Relaxed structures from a DFT study of these cases:
- a (111) superlattice of perovskite SrTiO3 and SrZrO3; 3 and 1 cation planes in turn, stress-free
- perovskite SrZrO3; stress-free

They can include metastable forms, forms that only their symmetry keeps from distorting, and reference structures, such as a clean host or a free molecule. Many lattices were held, and may come from another functional. Learned potentials proposed many of the starting structures, and made any amorphous part.

A crystal, started in the perovskite structure (Sr4Ti3ZrO12), loosely relaxed in PBEsol with the lattice free:
{"group": "P2_1/c", "cell": {"a": 9.671, "b": 5.569, "c": 9.631, "beta": 109.07}, "sites": [["O", "4e", 0.1028, 0.0027, 0.3416], ["O", "4e", 0.1414, 0.7327, 0.6092], ["O", "4e", 0.1528, 0.2442, 0.6197], ["O", "4e", 0.3623, 0.743, 0.3822], ["O", "4e", 0.37, 0.2414, 0.391], ["O", "4e", 0.3992, 0.5028, 0.6452], ["Sr", "4e", 0.1362, 0.0073, 0.8783], ["Sr", "4e", 0.3809, 0.5063, 0.1255], ["Ti", "2b", 0.5, 0, 0], ["Ti", "4e", 0.2538, 0.0002, 0.2499], ["Zr", "2c", 0, 0, 0.5]]}

A crystal, started in the perovskite structure (Sr4Ti3ZrO12), relaxed in PBEsol with the lattice free:
{"group": "P-1", "cell": {"a": 5.549, "b": 5.571, "c": 9.666, "alpha": 89.81, "beta": 73.49, "gamma": 60.16}, "sites": [["O", "2i", 0.1845, 0.6394, 0.3966], ["O", "2i", 0.2103, 0.1306, 0.8988], ["O", "2i", 0.259, 0.8745, 0.6433], ["O", "2i", 0.264, 0.3658, 0.1314], ["O", "2i", 0.2814, 0.8557, 0.1357], ["O", "2i", 0.2814, 0.3519, 0.6503], ["Sr", "2i", 0.2485, 0.6271, 0.8809], ["Sr", "2i", 0.2561, 0.1227, 0.3639], ["Ti", "1d", 0.5, 0, 0], ["Ti", "2i", 0.0001, 0.749, 0.2461], ["Zr", "1h", 0.5, 0.5, 0.5]]}

A crystal, started in the perovskite structure (Sr4Ti3ZrO12), relaxed in r2SCAN+rVV10 with the lattice free:
{"group": "P-1", "cell": {"a": 5.563, "b": 5.582, "c": 9.683, "alpha": 89.81, "beta": 73.45, "gamma": 60.15}, "sites": [["O", "2i", 0.1899, 0.6371, 0.3939], ["O", "2i", 0.2141, 0.1292, 0.8968], ["O", "2i", 0.2566, 0.8768, 0.6416], ["O", "2i", 0.2626, 0.3668, 0.1301], ["O", "2i", 0.2776, 0.3541, 0.6491], ["O", "2i", 0.2787, 0.8577, 0.1347], ["Sr", "2i", 0.2481, 0.6271, 0.881], ["Sr", "2i", 0.2552, 0.1227, 0.3648], ["Ti", "1d", 0.5, 0, 0], ["Ti", "2i", 0.0001, 0.749, 0.2459], ["Zr", "1h", 0.5, 0.5, 0.5]]}

A crystal, started in the perovskite structure (Sr4Ti3ZrO12), relaxed in LDA with the lattice free:
{"group": "P-1", "cell": {"a": 5.49, "b": 5.524, "c": 9.574, "alpha": 89.66, "beta": 73.45, "gamma": 60.28}, "sites": [["O", "2i", 0.184, 0.6285, 0.3966], ["O", "2i", 0.2103, 0.122, 0.8987], ["O", "2i", 0.2527, 0.878, 0.6407], ["O", "2i", 0.2593, 0.367, 0.1296], ["O", "2i", 0.2859, 0.8523, 0.1371], ["O", "2i", 0.2869, 0.3494, 0.6534], ["Sr", "2i", 0.2481, 0.6281, 0.8811], ["Sr", "2i", 0.2552, 0.1229, 0.3642], ["Ti", "1d", 0.5, 0, 0], ["Ti", "2i", 0.0005, 0.7479, 0.2458], ["Zr", "1h", 0.5, 0.5, 0.5]]}
